Relaxed structures: amorphous SiO2/HfO2 with an oxide layer of 75% Y and 25% Sn

Each slab has the added oxide between SiO2 below and HfO2 above. Learned potentials melted, quenched and relaxed it. DFT then relaxed only its middle, for up to 12 steps.

A slab (Hf24O109Si24Sn2Y6), relaxed in r2SCAN:
165
Lattice="10.5 0 0 0 10.5 0 0 0 29" pbc="T T F"
O 4.413 2.258 5.209
O 3.94 5.146 5.259
O 2.058 3.404 5.398
O 4.41 7.723 5.513
O 5.436 10.142 5.6
O 2.868 0.084 5.67
Si 3.628 3.621 5.743
O 1.858 6.798 5.668
O 9.622 7.086 5.717
O 0.536 1.276 5.906
O 7.02 7.79 5.875
Si 4.308 0.776 5.958
Si 3.434 6.524 5.995
O 0.703 9.109 6.087
O 10.113 3.799 6.238
Si 5.616 8.594 6.164
Si 0.883 2.815 6.327
O 7.891 5.193 6.348
Si 0.564 7.515 6.345
Si 1.424 10.497 6.406
Si 8.194 6.815 6.468
Si 8.693 3.921 7.012
O 8.135 2.381 7.06
O 3.928 3.719 7.332
O 4.317 1.161 7.549
O 3.536 6.479 7.605
O 1.507 2.741 7.843
O 5.439 8.671 7.781
O 0.491 7.145 7.941
O 1.609 0.13 8.028
O 8.406 7.182 8.049
O 6.822 0.281 8.077
Si 7.302 1.797 8.344
Si 4.563 2.6 8.286
O 6.127 2.892 8.384
O 8.848 4.271 8.572
Si 1.221 1.483 8.83
Si 6.03 9.64 8.931
O 10.136 1.613 9.036
Si 9.74 7.282 8.988
Si 3.847 6.434 9.195
O 3.112 5.096 9.72
O 5.365 6.267 9.74
O 4.062 2.587 9.806
O 6.958 8.723 9.824
O 7.828 1.639 9.86
O 9.686 8.628 9.876
O 5.021 10.414 9.946
Si 9.693 4.476 9.951
O 0.782 4.203 10.074
O 9.618 6.085 10.126
O 3.228 7.68 10.056
O 1.836 1.472 10.31
Si 9.324 1.675 10.415
Si 2.051 4.814 10.868
Si 3.12 2.128 11.008
O 1.256 8.977 11.046
O 9.248 3.25 11.051
Si 5.806 5.874 11.285
O 9.868 0.494 11.354
O 6.404 4.413 11.355
Si 2.285 7.778 11.384
Si 6.95 8.489 11.398
Si 10.073 9.292 11.361
Si 5.239 0.211 11.544
O 1.706 6.214 11.634
O 6.975 6.93 11.733
O 2.646 3.526 11.798
O 8.304 9.147 11.938
O 3.835 1.014 11.964
O 6.449 1.113 11.991
O 5.624 9.193 12.117
O 4.624 6.091 12.381
Y 7.11 2.957 12.633
O 2.925 8.224 12.848
O 10.393 8.95 12.961
Y 1.568 9.787 14.01
Sn 4.232 7.121 14.065
Y 8.545 9.058 14.135
O 1.806 1.403 14.26
O 5.522 2.728 14.271
O 9.109 6.773 14.295
O 8.34 2.414 14.512
Y 3.001 3.357 14.462
O 2.995 5.744 14.709
O 0.861 4.013 14.809
O 6.136 7.434 14.899
O 6.755 10.448 15.042
O 10.012 10.316 15.178
Y 10.468 2.108 15.271
Y 0.788 6.113 15.258
O 4.002 8.729 15.435
Hf 6.739 1.881 15.52
Hf 7.908 6.388 15.743
O 1.405 8.43 15.806
O 6.911 4.68 16.201
O 8.212 8.353 16.326
Hf 5.896 9.081 16.275
O 3.087 3.025 16.521
O 9.486 5.564 16.644
Hf 2.751 9.342 17.078
Hf 9.803 9.616 17.093
O 4.552 10.48 17.206
O 1.243 0.195 17.299
O 8.268 0.293 17.397
O 1.417 5.649 17.427
O 6.405 2.185 17.512
O 10.091 2.337 17.503
O 4.626 5.577 17.504
Sn 3.012 4.377 17.935
Hf 6.265 4.257 18.017
O 5.873 8.152 17.991
Hf 10.084 4.343 18.076
O 0.111 8.344 18.382
O 2.986 8.08 18.539
O 8.206 3.643 18.695
Hf 4.818 1.309 18.837
O 4.555 3.279 18.815
O 1.422 3.434 18.823
Hf 1.163 1.48 18.933
Hf 8.222 1.588 18.899
Hf 4.798 6.908 19.039
Hf 1.226 6.942 19.09
O 2.971 0.617 19.393
O 6.53 0.609 19.547
O 9.957 0.598 19.501
O 6.339 5.64 19.48
O 10.206 5.639 19.545
O 3.006 5.717 19.555
O 1.253 1.704 21.17
O 4.755 1.701 21.168
O 8.255 1.701 21.168
O 1.254 6.954 21.177
O 4.753 6.952 21.172
O 8.258 6.951 21.175
O 1.256 4.428 21.37
O 4.755 4.428 21.369
O 8.257 4.426 21.368
O 1.256 9.677 21.367
O 4.756 9.676 21.365
O 8.26 9.675 21.367
Hf 3.006 0.291 21.653
Hf 6.509 0.289 21.652
Hf 10.007 0.291 21.654
Hf 3.006 5.542 21.66
Hf 6.507 5.54 21.659
Hf 10.006 5.542 21.662
Hf 1.255 2.954 22.756
Hf 4.755 2.952 22.754
Hf 8.256 2.952 22.754
Hf 1.256 8.207 22.76
Hf 4.757 8.205 22.756
Hf 8.258 8.204 22.758
O 3.008 1.66 23.123
O 6.506 1.66 23.122
O 10.003 1.659 23.127
O 3.011 6.911 23.132
O 6.504 6.912 23.127
O 10.004 6.909 23.136
O 3.005 4.1 23.183
O 6.506 4.1 23.181
O 10.006 4.099 23.184
O 3.006 9.353 23.18
O 6.508 9.353 23.179
O 10.008 9.351 23.183

A slab (Hf24O109Si24Sn2Y6), relaxed in r2SCAN:
165
Lattice="10.5 0 0 0 10.5 0 0 0 29" pbc="T T F"
O 0.461 9.756 5.066
O 0.655 1.933 5.172
O 9.621 7.134 5.261
O 3.019 0.403 5.499
O 9.746 4.379 5.566
Si 1.363 0.512 5.676
O 8.379 9.39 5.75
Si 9.87 8.713 5.76
Si 10.28 2.947 6.157
Si 9.252 5.818 6.209
O 5.738 10.232 6.179
O 7.651 5.815 6.615
O 3.642 8.702 6.617
Si 4.124 10.233 6.556
O 8.962 2.128 6.694
O 4.944 6.432 6.693
Si 7.14 9.61 6.807
O 2.16 6.698 7.156
O 0.056 8.493 7.213
O 1.25 0.537 7.292
Si 3.674 7.267 7.328
Si 6.43 6.566 7.407
O 0.745 3.134 7.472
O 6.796 8.162 7.47
O 10.139 5.967 7.566
Si 0.728 7.141 7.808
O 7.773 0.113 7.92
O 4.055 0.388 8.05
Si 8.644 1.46 8.146
Si 0.999 1.764 8.329
O 6.143 5.999 8.929
O 3.961 7.389 8.923
O 10.063 1.311 8.968
O 7.817 2.499 9.087
Si 3.739 1.321 9.329
O 2.218 1.892 9.33
O 4.671 2.649 9.416
O 1.057 7.226 9.358
Si 4.947 6.549 9.924
O 4.426 5.111 10.548
O 9.515 6.186 10.631
Si 7.837 2.584 10.711
Si 4.943 3.594 10.716
Si 0.588 6.505 10.711
O 3.828 0.619 10.816
O 6.477 3.397 11.148
O 5.157 7.612 11.13
O 7.888 1.055 11.22
O 1.354 5.205 11.291
O 9.004 3.444 11.418
O 7.33 9.002 11.526
O 7.022 6.23 11.815
O 0.829 7.749 11.758
O 4.038 2.984 11.988
Sn 8.638 5.258 12.108
Si 6.48 7.718 12.108
Si 3.421 1.443 12.159
Si 7.564 10.401 12.295
O 1.894 1.789 12.527
Y 1.951 4.094 12.963
O 6.229 0.427 13.064
Si 0.793 7.373 13.295
O 8.771 10.234 13.379
O 3.847 0.602 13.53
O 9.986 6.362 13.569
O 2.146 6.525 13.68
O 6.393 7.978 13.678
O 8.206 4.692 14.032
O 0.746 8.7 14.184
Y 1.637 0.3 14.338
Si 5.347 0.668 14.392
O 0.376 4.29 14.602
O 10.222 1.385 14.815
O 3.215 4.634 14.806
Si 8.874 0.431 14.852
Si 9.505 5.218 14.916
O 5.17 2.167 15.048
O 7.602 1.34 15.098
Si 2.957 6.24 15.112
O 4.269 7.076 15.36
O 2.103 2.299 15.493
O 5.36 10.13 15.611
Y 6.084 8.064 15.739
Y 7.116 3.239 15.913
Sn 0.299 2.87 16.133
O 9.295 6.385 16.059
O 9.108 9.865 16.051
Hf 3.811 3.199 16.153
O 9.109 3.982 16.232
O 1.85 6.429 16.287
Y 0.252 8.263 16.305
O 1.754 10.008 16.267
O 5.409 4.46 16.367
O 6.761 6.945 17.694
O 0.128 1.655 17.782
O 3.65 1.707 17.78
O 0.484 4.259 17.791
O 7.324 1.747 17.871
O 3.441 4.237 17.878
O 7.248 9.481 17.875
O 3.694 9.503 18.024
Y 5.468 0.245 18.111
O 7.296 4.445 18.08
Hf 9.098 5.414 18.103
O 0.137 9.582 18.146
Hf 2.035 0.085 18.172
Hf 5.406 5.455 18.207
O 3.748 6.727 18.187
O 0.211 6.885 18.155
Hf 8.858 0.137 18.266
Hf 1.981 5.655 18.347
Hf 0.304 2.852 19.544
Hf 7.243 2.916 19.532
Hf 7.121 8.058 19.47
Hf 3.666 2.85 19.552
O 5.386 3.978 19.612
O 9.133 3.97 19.607
Hf 3.763 8.172 19.588
Hf 0.152 8.199 19.674
O 1.948 4.036 19.845
O 8.815 6.644 19.819
O 1.948 9.237 19.765
O 5.495 9.218 19.788
O 8.85 9.241 19.802
O 1.95 1.446 19.884
O 8.962 1.433 19.933
O 5.439 1.526 19.955
O 1.913 6.739 20.044
O 5.535 6.659 20.012
O 0.198 7.825 21.649
O 7.198 7.825 21.65
O 0.195 2.572 21.656
O 3.692 2.574 21.653
O 7.194 2.575 21.653
O 3.695 7.824 21.651
O 0.194 0.046 21.849
O 3.694 0.047 21.846
O 7.197 0.049 21.847
O 0.192 5.297 21.85
O 3.695 5.297 21.849
O 7.193 5.297 21.848
Hf 1.944 1.161 22.137
Hf 5.445 1.162 22.135
Hf 8.946 1.162 22.139
Hf 1.944 6.411 22.133
Hf 5.444 6.412 22.134
Hf 8.942 6.411 22.136
Hf 0.193 3.825 23.239
Hf 3.694 3.824 23.238
Hf 7.192 3.825 23.238
Hf 0.194 9.072 23.237
Hf 3.694 9.075 23.235
Hf 7.195 9.076 23.235
O 1.944 2.529 23.61
O 5.444 2.529 23.608
O 8.945 2.53 23.61
O 1.944 7.779 23.604
O 5.446 7.781 23.605
O 8.944 7.78 23.607
O 1.944 4.971 23.661
O 5.444 4.971 23.662
O 8.94 4.971 23.664
O 1.945 10.22 23.663
O 5.444 10.221 23.66
O 8.944 10.222 23.665

A slab (Hf24O109Si24Sn2Y6), relaxed in r2SCAN:
165
Lattice="10.5 0 0 0 10.5 0 0 0 29" pbc="T T F"
O 3.448 8.718 5.195
O 0.634 7.739 5.349
O 6.03 9.548 5.324
O 8.596 8.468 5.683
O 4.009 0.845 5.791
Si 2.166 7.961 5.92
Si 4.506 9.771 5.906
O 7.993 0.663 5.956
O 9.42 3.087 6.074
O 2.666 6.396 6.147
Si 7.485 9.611 6.097
O 9.349 5.873 6.166
Si 9.773 7.464 6.239
O 10.472 0.589 6.34
O 3.148 3.468 6.258
Si 9.185 1.55 6.634
Si 3.411 1.947 6.854
Si 9.834 4.478 6.88
Si 2.521 4.906 6.855
O 0.948 4.583 7.029
O 1.863 9.152 7.035
Si 1.078 0.036 7.396
O 2.069 1.305 7.512
O 4.611 9.432 7.504
O 7.209 9.273 7.66
O 10.144 7.732 7.816
O 8.902 1.745 8.234
O 4.399 2.02 8.151
O 3.348 5.159 8.212
O 9.188 4.302 8.368
Si 5.838 8.989 8.458
O 0.243 10.16 8.736
O 5.655 7.423 8.847
Si 10.418 8.57 9.219
Si 9.191 2.969 9.277
Si 3.861 1.951 9.722
Si 3.472 4.905 9.777
O 5.866 9.809 9.853
O 0.158 2.706 9.994
O 1.257 8.08 10.083
O 2.493 1.087 10.152
O 3.308 3.387 10.181
O 9.166 8.293 10.177
O 4.881 5.466 10.286
O 8.088 3.344 10.406
Si 5.285 7.032 10.376
O 5.22 1.679 10.529
O 2.202 5.66 10.453
Si 1.073 1.598 10.83
O 3.846 7.768 10.751
Si 2.326 7.224 10.922
Si 6.172 0.445 10.967
O 7.79 0.746 10.99
O 0.022 0.382 11.177
O 6.486 7.358 11.364
O 9.038 5.588 11.495
Si 8.013 4.306 11.719
Si 9.058 0.315 11.914
Sn 8.379 7.476 11.877
O 6.53 4.716 12.168
O 1.371 2.299 12.268
O 5.702 0.144 12.456
O 2.1 6.975 12.536
O 8.745 9.344 12.515
Y 0.35 4.179 12.8
O 8.76 3.584 12.946
O 4.105 5.048 13.114
O 9.27 1.046 13.33
Si 5.671 4.653 13.565
Si 2.903 6.02 13.628
O 5.521 8.529 13.729
O 8.536 7.34 13.9
Si 5.679 10.15 14.005
Y 0.941 1.061 14.26
O 1.74 5.133 14.291
O 6.179 3.399 14.383
O 5.967 6.033 14.471
O 0.496 9.417 14.527
O 0.232 3.107 14.645
O 3.493 7.115 14.707
Hf 8.941 9.476 14.679
O 7.12 10.482 14.682
Si 5.129 7.42 14.798
O 4.476 0.19 14.892
Y 8.252 2.546 14.87
O 9.5 0.812 15.834
O 2.236 1.675 15.857
Y 7.841 6.339 15.934
Hf 1.713 3.676 15.999
Y 1.716 8.431 16.012
O 3.636 4.048 16.187
O 8.662 4.327 16.151
O 5.531 7.836 16.253
O 8.831 8.329 16.313
Y 4.164 0.961 16.934
O 0.933 4.968 17.265
O 3.093 9.411 17.329
O 0.874 7.327 17.533
O 0.57 2.618 17.699
O 6.221 5.854 17.652
O 3.45 6.365 17.722
O 0.56 9.813 17.686
Sn 9.868 0.961 17.813
O 5.497 2.731 17.782
Hf 4.576 4.588 17.837
O 5.569 9.868 17.924
Hf 9.591 4.273 18.022
O 8.889 6.247 17.984
O 8.481 2.393 18.143
Hf 4.503 8.098 18.072
Hf 9.607 8.219 18.259
O 8.588 10.106 18.484
O 2.895 1.075 18.974
Hf 1.796 6.223 18.996
O 2.98 4.235 19.071
Hf 6.827 2.808 19.311
Hf 1.883 9.75 19.277
Hf 1.761 2.691 19.418
Hf 7.224 6.142 19.394
Hf 6.876 9.684 19.386
O 2.953 8.053 19.504
O 8.203 4.401 19.563
O 8.113 7.967 19.604
O 5.666 7.903 19.736
O 0.391 0.99 19.779
O 0.456 4.513 19.751
O 5.663 4.516 19.794
O 0.424 8.069 19.837
O 6.121 1.013 19.895
O 6.873 2.742 21.461
O 1.623 2.752 21.46
O 1.625 6.24 21.455
O 6.874 6.244 21.458
O 1.625 9.743 21.459
O 6.876 9.738 21.46
O 9.599 6.244 21.648
O 4.348 2.741 21.654
O 9.596 2.746 21.651
O 4.35 6.241 21.651
O 4.349 9.74 21.651
O 9.601 9.747 21.654
Hf 0.213 0.997 21.944
Hf 5.464 0.991 21.945
Hf 0.216 4.495 21.942
Hf 5.465 4.493 21.944
Hf 0.216 7.993 21.939
Hf 5.468 7.991 21.944
Hf 2.879 2.743 23.043
Hf 8.13 2.744 23.044
Hf 2.88 6.241 23.04
Hf 8.133 6.242 23.041
Hf 2.881 9.74 23.042
Hf 8.131 9.741 23.043
O 1.587 0.999 23.413
O 6.836 0.992 23.414
O 1.588 4.499 23.417
O 6.839 4.496 23.414
O 1.589 7.992 23.411
O 6.84 7.993 23.418
O 4.027 0.99 23.467
O 9.277 0.994 23.469
O 4.03 4.492 23.468
O 9.28 4.494 23.467
O 4.029 7.991 23.468
O 9.281 7.992 23.464

A slab (Hf24O109Si24Sn2Y6), relaxed in r2SCAN:
165
Lattice="10.5 0 0 0 10.5 0 0 0 29" pbc="T T F"
O 6.463 9.793 5.107
O 0.962 0.732 5.161
O 8.982 10.395 5.168
O 8.366 7.775 5.345
O 3.79 0.089 5.389
O 9.45 2.54 5.409
O 7.145 3.904 5.488
O 9.337 5.275 5.718
Si 7.912 9.303 5.686
Si 9.97 1.032 5.769
O 4.889 5.607 5.791
O 4.597 8.189 5.836
Si 5.062 9.721 5.945
Si 2.286 0.317 6.025
O 4.737 3.018 6.031
Si 8.681 3.822 6.056
Si 5.747 4.28 6.223
Si 9.066 6.73 6.4
Si 4.341 6.861 6.696
O 0.046 7.358 6.73
O 1.889 9.407 6.737
O 2.49 1.681 6.899
O 2.732 6.909 7.042
Si 3.699 2.698 7.221
Si 1.471 7.931 7.294
O 7.829 9.237 7.32
O 9.979 0.842 7.384
O 5.452 10.163 7.484
O 8.748 3.639 7.676
O 8.011 6.479 7.66
O 3.157 4.156 7.761
O 6.177 4.528 7.774
O 5.326 6.929 8.006
O 4.516 2.015 8.44
O 0.675 4.201 8.4
Si 6.609 5.971 8.38
Si 6.807 9.943 8.375
O 1.115 7.915 8.847
Si 9.741 3.591 8.948
Si 9.688 0.634 8.977
Si 2.163 4.428 9.034
O 8.166 0.143 9.114
O 9.982 2.113 9.553
O 5.931 0.111 9.681
Si 5.494 1.692 9.715
O 6.709 2.781 9.792
O 2.378 5.883 9.773
O 6.728 5.606 9.937
O 0.148 10.168 9.87
O 2.415 3.277 10.145
O 8.915 4.312 10.135
Si 1.46 7.185 10.223
Si 7.314 4.146 10.501
O 2.296 0.705 10.951
O 4.57 1.945 11.03
Si 2.984 2.146 11.142
O 0.254 6.507 11.089
O 1.91 8.521 11.087
Si 1.2 10.023 11.108
O 7.011 4.064 12.046
O 8.42 8.295 12.332
O 0.522 10.274 12.579
O 2.69 2.683 12.657
Si 0.254 6.075 12.65
O 5.479 9.891 12.784
O 1.612 5.183 12.908
O 9.54 5.214 13.261
O 6.005 6.731 13.416
Hf 6.865 8.623 13.43
Si 2.629 4.07 13.537
O 4.099 4.764 13.643
O 0.435 7.452 13.55
Sn 9.749 9.134 13.604
Y 7.389 4.816 13.909
O 8.201 10.397 13.898
Si 4.766 6.118 14.319
Sn 4.614 10.47 14.402
O 3.682 7.194 14.628
O 2.772 9.855 14.634
O 8.178 3.08 14.914
O 1.92 3.475 14.862
O 8.258 8.094 14.968
Y 1.905 1.24 15.176
Y 10.206 4.159 15.163
Y 1.835 7.834 15.222
O 4.309 1.697 15.286
O 5.797 9.286 15.496
Y 8.447 1.103 15.576
O 5.633 5.562 15.589
O 0.168 9.554 15.569
O 10.482 2.075 15.89
O 8.602 5.676 15.936
O 0.895 5.831 15.957
Si 8.282 7.183 16.245
O 6.89 0.598 17.241
O 6.985 7.445 17.235
O 1.559 0.619 17.444
Y 5.41 2.328 17.403
O 9.414 7.681 17.414
O 6.821 4.102 17.503
O 4.143 4.211 17.501
O 1.536 7.797 17.519
Hf 5.587 9.322 17.523
O 4.254 0.329 17.579
O 4.392 7.592 17.605
O 9.424 0.559 17.692
O 9.916 4.088 17.678
Hf 5.557 5.723 17.651
Hf 0.3 6.023 17.782
Hf 0.313 9.456 17.799
Hf 0.176 2.205 17.931
O 1.804 2.567 18.991
Hf 8.107 4.092 19.033
O 1.831 5.717 18.991
Hf 2.978 0.571 19.078
Hf 7.968 0.614 19.112
Hf 3.002 7.663 19.075
O 6.94 9.291 19.118
Hf 3.107 4.115 19.17
Hf 8.105 7.586 19.174
O 7.013 2.336 19.252
O 6.981 5.872 19.256
O 1.74 9.429 19.311
O 4.258 2.311 19.514
O 9.508 5.954 19.505
O 9.54 9.236 19.51
O 9.492 2.305 19.571
O 4.311 5.86 19.557
O 4.253 9.309 19.573
O 3.116 0.589 21.219
O 8.369 0.595 21.204
O 3.117 4.079 21.226
O 8.369 4.091 21.205
O 3.119 7.577 21.218
O 8.371 7.589 21.202
O 0.394 0.591 21.414
O 5.64 0.591 21.402
O 0.395 4.089 21.417
O 5.642 4.089 21.408
O 0.397 7.592 21.409
O 5.643 7.587 21.398
Hf 4.522 2.339 21.704
Hf 9.778 2.341 21.696
Hf 4.524 5.837 21.703
Hf 9.78 5.841 21.692
Hf 4.526 9.337 21.696
Hf 9.781 9.341 21.694
Hf 1.862 0.587 22.805
Hf 7.11 0.592 22.787
Hf 1.86 4.086 22.809
Hf 7.114 4.092 22.79
Hf 1.861 7.586 22.803
Hf 7.113 7.591 22.785
O 0.71 2.338 23.233
O 3.153 2.332 23.183
O 5.961 2.341 23.224
O 8.4 2.345 23.162
O 0.709 5.841 23.23
O 3.152 5.836 23.178
O 5.962 5.844 23.224
O 8.401 5.845 23.157
O 0.711 9.339 23.231
O 3.153 9.332 23.166
O 5.962 9.341 23.217
O 8.4 9.342 23.154

A slab (Hf24O109Si24Sn2Y6), relaxed in r2SCAN:
165
Lattice="10.5 0 0 0 10.5 0 0 0 29" pbc="T T F"
O 3.967 4.629 5.028
O 3.258 1.998 5.263
O 1.226 3.705 5.319
O 4.621 7.228 5.361
Si 2.859 3.557 5.623
O 6.643 5.344 5.691
Si 5.016 5.669 5.775
O 6.356 9.007 6.025
O 9.648 1.973 6.091
O 9.304 4.615 6.071
O 8.404 7.239 6.129
O 3.869 9.921 6.08
Si 10.417 3.417 6.301
Si 4.815 8.59 6.295
O 8.76 9.915 6.252
Si 3.644 0.997 6.51
Si 8.084 5.656 6.456
Si 7.81 8.662 6.657
Si 8.967 0.831 7.04
O 5.014 1.647 7.098
O 2.965 3.715 7.234
O 4.716 5.544 7.353
O 7.546 1.38 7.598
O 2.458 1.23 7.652
O 0.539 3.223 7.82
O 4.599 8.04 7.824
O 2.336 6.853 8.008
O 8.011 5.58 8.084
Si 6.07 1.26 8.245
Si 2.073 2.758 8.186
O 9.85 0.458 8.334
Si 3.93 6.607 8.25
O 7.625 8.585 8.29
O 5.637 10.237 8.614
O 10.43 6.488 8.808
O 0.984 8.976 8.9
Si 1.249 7.351 9.093
Si 9.063 5.735 9.31
Si 10.383 9.969 9.463
O 5.801 2.05 9.679
O 2.267 2.929 9.743
O 4.188 6.212 9.795
Si 7.713 9.185 9.785
O 9.43 4.299 10.005
O 9.298 8.91 10.097
O 7.859 0.348 10.335
O 8.273 6.501 10.533
O 1.774 6.845 10.546
Sn 5.549 0.345 10.666
O 0.079 0.584 10.655
O 6.501 8.855 10.807
Si 3.164 6.143 11.048
Si 2.22 3.196 11.338
O 3.93 9.927 11.321
Si 9.106 0.77 11.38
Si 9.627 3.746 11.515
O 2.965 4.625 11.575
O 8.859 2.322 11.78
O 0.683 3.506 11.83
O 2.923 1.949 12.059
Si 8.422 6.431 12.146
O 3.722 6.984 12.291
O 1.156 9.008 12.271
O 8.902 4.87 12.526
Sn 2.488 0.033 12.648
O 9.508 7.5 12.649
Y 5.223 8.512 12.644
O 9.14 10.185 12.578
O 6.11 0.383 12.785
O 6.991 6.787 12.877
Si 10.195 8.955 12.961
O 1.076 0.813 13.716
O 3.568 9.438 13.97
Si 6.47 0.933 14.279
Y 2.654 6.933 14.313
Si 6.524 6.523 14.508
O 6.19 4.955 14.575
O 10.254 9.084 14.574
O 8.064 1.176 14.713
O 5.849 2.372 14.733
O 5.197 7.474 14.662
O 0.709 6.163 14.779
O 10.174 2.748 14.854
O 3.272 4.965 14.974
Y 8.101 3.549 15.064
Hf 10.348 0.716 15.167
O 7.716 7.062 15.404
O 6.133 10.327 15.454
Y 1.044 4.195 15.621
Hf 4.677 3.838 15.786
Y 9.787 7.31 15.915
O 3.045 2.552 16.045
Y 4.307 9.209 16.107
O 2.458 7.913 16.231
O 9.343 4.953 16.402
O 1.304 0.67 16.552
O 9.236 10.019 16.788
Hf 7.53 0.728 16.924
O 8.386 2.487 17.031
O 6.448 4.356 17.023
Si 2.128 1.898 17.218
O 0.954 3.017 17.605
O 4.019 4.561 17.632
O 4.593 7.565 17.72
O 5.913 1.367 17.834
O 0.241 7.885 17.981
O 3.305 9.766 18.041
Hf 8.318 4.386 18.082
Hf 5.637 5.958 18.205
Hf 2.542 7.842 18.225
O 2.993 1.807 18.605
O 7.561 6.114 18.643
Hf 9.794 9.728 18.749
O 7.998 0.225 18.93
O 10.044 4.882 19.077
O 0.454 0.748 19.268
O 1.93 6.229 19.28
Hf 0.054 2.684 19.49
Hf 3.578 4.09 19.515
Hf 6.388 1.284 19.744
Hf 0.006 6.671 19.666
Hf 3.104 0.124 19.789
O 8.553 2.994 19.823
O 4.807 5.587 19.878
O 9.156 8.347 20.016
O 1.871 8.918 20.004
O 5.155 2.947 20.081
O 5.045 10.419 20.129
O 1.723 3.472 20.192
O 3.451 1.883 21.733
O 6.947 1.885 21.731
O 10.446 1.883 21.728
O 3.45 7.133 21.731
O 6.944 7.134 21.733
O 10.449 7.132 21.728
O 3.451 4.41 21.924
O 6.945 4.411 21.925
O 10.45 4.408 21.923
O 3.451 9.66 21.924
O 6.947 9.662 21.923
O 10.448 9.66 21.923
Hf 1.701 3.294 22.211
Hf 5.198 3.293 22.215
Hf 8.697 3.294 22.213
Hf 1.699 8.546 22.21
Hf 5.199 8.543 22.214
Hf 8.698 8.546 22.212
Hf 3.451 0.629 23.315
Hf 6.949 0.631 23.315
Hf 10.45 0.633 23.313
Hf 3.45 5.88 23.315
Hf 6.947 5.879 23.317
Hf 10.45 5.88 23.312
O 1.695 1.926 23.685
O 5.202 1.924 23.691
O 8.701 1.924 23.688
O 1.702 4.732 23.738
O 5.197 4.73 23.746
O 8.698 4.73 23.739
O 1.696 7.174 23.681
O 5.199 7.173 23.689
O 8.7 7.171 23.683
O 1.701 9.984 23.736
O 5.199 9.981 23.742
O 8.698 9.982 23.738

A slab (Hf24O109Si24Sn2Y6), relaxed in r2SCAN:
165
Lattice="10.5 0 0 0 10.5 0 0 0 29" pbc="T T F"
O 4.016 4.548 5.185
O 1.372 5.433 5.304
O 9.2 5.596 5.257
O 5.059 8.904 5.266
O 6.581 5.103 5.391
O 3.246 7.139 5.365
O 7.426 7.683 5.431
O 5.934 2.507 5.549
O 7.062 10.428 5.503
O 2.529 9.743 5.643
O 8.515 2.015 5.652
O 0.161 3.307 5.825
Si 2.9 5.617 5.772
Si 7.759 6.128 5.84
Si 5.436 4.038 5.857
Si 3.629 8.592 5.937
Si 6.535 8.962 5.932
O 0.315 0.647 5.955
Si 0.003 4.905 5.978
Si 7.073 1.446 6.083
Si 9.963 1.967 6.355
Si 1.467 10.311 6.728
O 2.956 5.472 7.398
O 0.84 8.974 7.447
O 5.168 4.098 7.472
O 7.894 6.068 7.451
O 10.377 5.223 7.577
O 3.792 8.636 7.573
O 6.391 8.9 7.571
O 7.075 1.338 7.701
O 2.117 0.875 7.802
O 5.305 6.587 7.931
O 9.82 1.981 7.975
Si 4.356 5.309 8.196
O 8.889 9.944 8.151
O 4.625 1.343 8.281
Si 5.158 8.145 8.314
Si 9.157 5.873 8.43
Si 10.145 8.939 8.56
Si 3.142 1.331 8.899
Si 6.108 1.575 8.945
O 9.694 7.391 8.881
Si 9.489 0.717 9.096
O 2.694 2.795 9.387
O 0.17 10.109 9.632
O 6.666 2.93 9.657
O 8.655 4.933 9.687
O 4.113 5.282 9.782
O 5.016 8.52 9.877
O 3.354 0.212 10.068
O 6.046 0.442 10.123
O 8.794 1.196 10.46
Si 7.496 4.041 10.501
Si 4.756 10.016 10.455
Si 2.404 3.305 10.909
O 1.462 4.56 11.115
O 6.314 4.954 11.103
Si 4.686 4.933 11.281
O 1.614 2.026 11.538
O 3.9 3.518 11.582
O 8.383 3.54 11.787
O 9.212 6.877 11.912
Y 10.112 5.053 12.024
O 4.654 9.814 12.047
O 1.782 9.826 12.236
O 4.404 5.913 12.504
Y 8.423 1.522 12.616
Si 1.669 0.901 12.667
O 6.174 1.182 13.145
Si 4.718 0.519 13.209
O 3.217 1.212 13.338
O 2.333 7.4 13.321
O 0.221 1.053 13.437
Y 4.716 7.809 13.377
Si 1.497 8.759 13.44
Hf 8.595 7.691 13.557
O 6.807 8.537 13.555
O 10.389 8.689 13.681
O 0.305 5.021 14.279
O 8.347 5.936 14.392
O 4.65 9.94 14.458
O 1.941 9.56 14.8
Y 2.403 5.762 14.9
O 8.389 0.92 15.054
O 8.829 3.494 15.151
Si 9.412 4.996 15.17
Y 10.358 10.302 15.387
O 4.344 7.138 15.451
Y 6.738 10.001 15.468
O 8.601 8.58 15.565
Sn 3.313 0.197 15.865
O 4.695 1.712 15.861
O 1.568 1.256 16.004
O 1.367 7.032 16.051
Hf 8.435 2.264 16.694
O 9.471 5.691 16.686
O 4.93 9.8 16.979
O 2.404 4.116 17.112
Sn 8.489 7.406 17.245
Hf 4.871 7.687 17.287
O 9.781 0.799 17.432
O 6.83 3.477 17.393
O 6.855 8.564 17.414
O 2.558 9.45 17.414
O 6.975 0.921 17.508
O 10.014 3.339 17.526
O 6.102 6.181 17.644
Hf 5.228 2.167 17.693
Hf 1.287 2.309 17.668
O 10.144 8.501 17.715
Hf 1.551 7.68 17.836
O 3.23 1.69 18.006
O 3.383 6.705 18.217
Hf 6.706 4.838 18.924
Hf 9.952 4.815 18.926
Hf 2.84 4.872 18.879
O 1.046 6.073 18.946
O 8.407 6.223 18.925
Hf 6.427 9.974 18.943
Hf 10.178 10.071 19.039
Hf 3.134 10.482 19.113
O 1.24 0.915 19.187
O 4.785 3.916 19.202
O 5.068 0.935 19.335
O 4.777 8.819 19.427
O 1.288 3.615 19.48
O 8.318 3.681 19.541
O 8.305 9.352 19.508
O 1.371 8.937 19.567
O 3.053 4.861 21.126
O 6.555 4.862 21.126
O 10.054 4.861 21.125
O 3.052 10.113 21.138
O 6.555 10.112 21.136
O 10.052 10.113 21.141
O 3.054 2.332 21.325
O 6.551 2.333 21.326
O 10.052 2.334 21.327
O 3.053 7.587 21.33
O 6.552 7.586 21.329
O 10.053 7.586 21.331
Hf 1.303 3.447 21.607
Hf 4.803 3.446 21.609
Hf 8.302 3.448 21.608
Hf 1.303 8.701 21.622
Hf 4.804 8.699 21.62
Hf 8.303 8.7 21.621
Hf 3.053 0.864 22.72
Hf 6.552 0.862 22.719
Hf 10.051 0.866 22.721
Hf 3.052 6.109 22.712
Hf 6.552 6.109 22.712
Hf 10.052 6.108 22.712
O 1.303 2.009 23.137
O 4.801 2.007 23.14
O 8.3 2.009 23.138
O 1.302 4.813 23.082
O 4.804 4.813 23.083
O 8.305 4.814 23.082
O 1.303 7.253 23.141
O 4.801 7.253 23.142
O 8.3 7.254 23.141
O 1.304 10.067 23.097
O 4.807 10.065 23.094
O 8.301 10.067 23.097
